Relaxed structures: Na(110) on Al-ended V2AlC(0001) (211 MAX structure)

The metal film is strained to fit the substrate, and the learned potential PET-MAD placed it. DFT then relaxed the substrate's upper half and the film's two nearest planes, with the rest of the film rigid.

The strained film alone (28 Na atoms), relaxed in r2SCAN+rVV10:
28
Lattice="2.88 4.9883 0 -11.5199 9.9765 0 0 0 33.7122" pbc="T T F"
Na -2.72 3.348 19.323
Na 0.521 4.794 19.279
Na -3.123 6.895 19.265
Na -6.878 9.067 19.252
Na -3.531 10.46 19.291
Na -10.63 11.234 19.296
Na -7.298 12.635 19.267
Na -1.296 5.867 22.238
Na -4.995 8.002 22.205
Na -8.715 10.15 22.212
Na -5.415 11.572 22.213
Na -9.128 13.714 22.224
Na -0.892 2.308 22.267
Na -4.577 4.435 22.253
Na -2.724 3.388 25.246
Na 0.568 4.813 25.246
Na -3.135 6.951 25.246
Na -6.838 9.089 25.246
Na -3.547 10.514 25.246
Na -10.541 11.227 25.246
Na -7.249 12.652 25.246
Na -0.873 2.319 28.222
Na -4.575 4.457 28.222
Na -1.284 5.882 28.222
Na -4.987 8.02 28.222
Na -8.689 10.158 28.222
Na -5.398 11.583 28.222
Na -9.101 13.721 28.222

The substrate's slab alone (24 Al, 24 C and 48 V atoms), relaxed in r2SCAN+rVV10:
96
Lattice="2.88 4.9883 0 -11.5199 9.9765 0 0 0 33.7122" pbc="T T F"
V -0.002 1.665 5.5
V -4.322 4.159 5.5
V -1.442 4.159 5.5
V 1.438 4.159 5.5
V -5.762 6.653 5.5
V -2.882 6.653 5.5
V -0.002 6.653 5.5
V -10.082 9.147 5.5
V -7.202 9.148 5.5
V -4.322 9.148 5.5
V -8.642 11.642 5.5
V -5.762 11.642 5.5
C -0.002 0.002 6.545
C -1.442 2.496 6.545
C 1.438 2.496 6.545
C -5.762 4.99 6.545
C -2.882 4.99 6.545
C -0.002 4.99 6.545
C -7.202 7.484 6.545
C -4.322 7.484 6.545
C -1.442 7.484 6.545
C -8.642 9.979 6.545
C -5.762 9.979 6.545
C -7.202 12.473 6.545
V -2.882 3.327 7.694
V -0.002 3.327 7.694
V -4.322 5.821 7.694
V -1.442 5.821 7.694
V 1.438 5.821 7.694
V -8.642 8.315 7.694
V -5.762 8.315 7.694
V -2.882 8.315 7.694
V -10.082 10.809 7.694
V -7.202 10.809 7.694
V -4.322 10.809 7.694
V -8.642 13.304 7.694
Al 0 1.663 9.853
Al -4.32 4.157 9.853
Al -1.44 4.157 9.853
Al 1.44 4.157 9.853
Al -5.76 6.651 9.853
Al -2.88 6.651 9.853
Al 0 6.651 9.853
Al -10.08 9.145 9.853
Al -7.2 9.145 9.853
Al -4.32 9.145 9.853
Al -8.64 11.639 9.853
Al -5.76 11.639 9.853
V -2.88 3.326 12.003
V 0 3.326 12.003
V -4.32 5.82 12.003
V -1.44 5.82 12.003
V 1.44 5.82 12.003
V -8.64 8.314 12.003
V -5.76 8.314 12.003
V -2.88 8.314 12.003
V -10.08 10.808 12.003
V -7.2 10.808 12.003
V -4.32 10.808 12.003
V -8.64 13.302 12.003
C 0 0 13.129
C -1.44 2.494 13.129
C 1.44 2.494 13.129
C -5.76 4.988 13.129
C -2.88 4.988 13.129
C 0 4.988 13.129
C -7.2 7.482 13.129
C -4.32 7.482 13.129
C -1.44 7.482 13.129
C -8.64 9.977 13.129
C -5.76 9.977 13.129
C -7.2 12.471 13.129
V 0 1.663 14.257
V -4.32 4.157 14.257
V -1.44 4.157 14.257
V 1.44 4.157 14.257
V -5.76 6.651 14.257
V -2.88 6.651 14.257
V 0 6.651 14.257
V -10.08 9.145 14.257
V -7.2 9.145 14.257
V -4.32 9.145 14.257
V -8.64 11.639 14.257
V -5.76 11.639 14.257
Al -2.879 3.327 16.409
Al 0.001 3.327 16.409
Al -4.319 5.821 16.409
Al -1.439 5.821 16.409
Al 1.441 5.821 16.409
Al -8.639 8.315 16.409
Al -5.759 8.315 16.409
Al -2.879 8.315 16.409
Al -10.079 10.809 16.409
Al -7.199 10.809 16.409
Al -4.319 10.809 16.409
Al -8.639 13.303 16.409

The strained film alone (28 Na atoms), relaxed in r2SCAN+rVV10:
28
Lattice="2.88 4.9883 0 -11.5199 9.9765 0 0 0 33.7122" pbc="T T F"
Na -2.713 3.373 18.744
Na 0.578 4.799 18.744
Na -3.124 6.936 18.744
Na -6.827 9.074 18.744
Na -3.536 10.499 18.744
Na -10.53 11.212 18.744
Na -7.239 12.637 18.744
Na -0.864 2.306 21.677
Na -4.566 4.444 21.677
Na -1.275 5.869 21.677
Na -4.978 8.007 21.677
Na -8.681 10.145 21.677
Na -5.389 11.57 21.677
Na -9.092 13.708 21.677
Na -2.713 3.375 24.655
Na 0.578 4.8 24.655
Na -3.125 6.938 24.655
Na -6.828 9.076 24.655
Na -3.536 10.501 24.655
Na -10.53 11.213 24.655
Na -7.239 12.639 24.655
Na -0.862 2.306 27.631
Na -4.565 4.444 27.631
Na -1.274 5.869 27.631
Na -4.976 8.007 27.631
Na -8.679 10.145 27.631
Na -5.388 11.57 27.631
Na -9.091 13.708 27.631
